Relaxed structures: R-3m RbLaS2(0001) on P63/mmc BN(0001)

2 cells of RbLaS2(0001) on 6 of BN(0001), with [11-20] along [1-100]; the film is strained by +0.9% and +0.9% in the plane and −0.8% along its normal. The learned potential PET-MAD placed the film on the substrate, for up to three pairs of terminations. DFT then relaxed up to 6 Å on each side of the interface, with the rest of the substrate held and the rest of the film rigid, and the same atoms of each slab alone.

The interface (36 B, 6 La, 36 N, 6 Rb and 12 S atoms), relaxed in r2SCAN+rVV10:
96
Lattice="0 4.3341 0 -7.5069 0 0 0 0 56" pbc="T T F"
N -6.239 0.723 7.101
N -3.737 0.723 7.101
N -1.235 0.723 7.101
B -7.49 1.445 7.101
B -4.988 1.445 7.101
B -2.486 1.445 7.101
N -7.49 2.89 7.101
N -4.988 2.89 7.101
N -2.486 2.89 7.101
B -6.239 3.612 7.101
B -3.737 3.612 7.101
B -1.234 3.612 7.101
B -6.265 0.713 10.424
B -3.763 0.713 10.424
B -1.261 0.713 10.424
N -5.014 1.436 10.424
N -2.512 1.436 10.424
N -0.01 1.436 10.424
B -5.014 2.88 10.424
B -2.512 2.88 10.424
B -0.01 2.88 10.424
N -6.266 3.603 10.424
N -3.763 3.603 10.424
N -1.261 3.603 10.424
N -6.256 0.722 13.793
N -3.753 0.722 13.793
N -1.251 0.722 13.793
B -5.005 1.445 13.793
B -2.502 1.445 13.793
B 0 1.445 13.793
N -5.005 2.889 13.793
N -2.502 2.889 13.793
N 0 2.889 13.793
B -6.256 3.612 13.793
B -3.753 3.612 13.793
B -1.251 3.612 13.793
B -6.256 0.722 17.029
B -3.753 0.722 17.029
B -1.251 0.722 17.029
N -5.005 1.445 17.029
N -2.502 1.445 17.029
N 0 1.445 17.029
B -5.005 2.889 17.029
B -2.502 2.889 17.029
B 0 2.889 17.029
N -6.256 3.612 17.029
N -3.753 3.612 17.029
N -1.251 3.612 17.029
N -6.26 0.741 20.363
N -3.758 0.741 20.363
N -1.255 0.742 20.362
B -5.009 1.464 20.362
B -2.506 1.464 20.362
B -0.004 1.464 20.362
N -5.009 2.908 20.363
N -2.507 2.909 20.362
N -0.004 2.909 20.362
B -6.26 3.631 20.362
B -3.758 3.631 20.362
B -1.256 3.631 20.362
B -6.278 0.76 23.681
B -3.768 0.761 23.681
B -1.27 0.758 23.706
N -5.023 1.482 23.685
N -2.52 1.482 23.696
N -0.018 1.482 23.695
B -5.023 2.928 23.683
B -2.518 2.926 23.702
B -0.022 2.926 23.702
N -6.274 3.649 23.698
N -1.269 3.649 23.699
N -3.772 3.65 23.695
Rb -5.018 0.716 26.934
S -3.746 2.89 28.829
S -7.424 0.727 28.915
La -2.428 0.726 30.324
La -6.228 2.893 30.428
S -4.92 0.727 31.898
S -1.237 2.893 31.879
Rb -7.457 0.728 34.152
Rb -3.704 2.895 34.152
S -2.453 0.728 36.418
S -6.207 2.895 36.418
La -4.955 0.728 37.926
La -1.201 2.895 37.926
S -7.457 0.728 39.434
S -3.704 2.895 39.434
Rb -2.453 0.728 41.7
Rb -6.206 2.895 41.7
S -4.986 0.728 43.922
S -1.172 2.895 43.929
La -3.683 2.893 45.39
La -7.481 0.724 45.482
S -2.481 0.729 46.904
S -6.166 2.894 46.968
Rb -4.92 0.723 48.906

The strained slab of R-3m RbLaS2(0001) alone (6 La, 6 Rb and 12 S atoms), relaxed in r2SCAN+rVV10:
24
Lattice="0 4.3341 0 -7.5069 0 0 0 0 35.84" pbc="T T F"
Rb -5.01 0.735 6.938
S -3.746 2.902 8.834
S -7.416 0.736 8.927
La -2.422 0.736 10.33
La -6.223 2.902 10.437
S -4.913 0.736 11.898
S -1.236 2.902 11.878
Rb -7.453 0.736 14.143
Rb -3.7 2.903 14.143
S -2.449 0.736 16.41
S -6.203 2.903 16.41
La -4.951 0.736 17.918
La -1.197 2.902 17.918
S -7.453 0.735 19.426
S -3.7 2.902 19.426
Rb -2.449 0.736 21.692
Rb -6.202 2.903 21.692
S -4.982 0.736 23.914
S -1.168 2.903 23.92
La -3.679 2.901 25.381
La -7.477 0.732 25.473
S -2.477 0.737 26.895
S -6.162 2.901 26.959
Rb -4.916 0.731 28.897
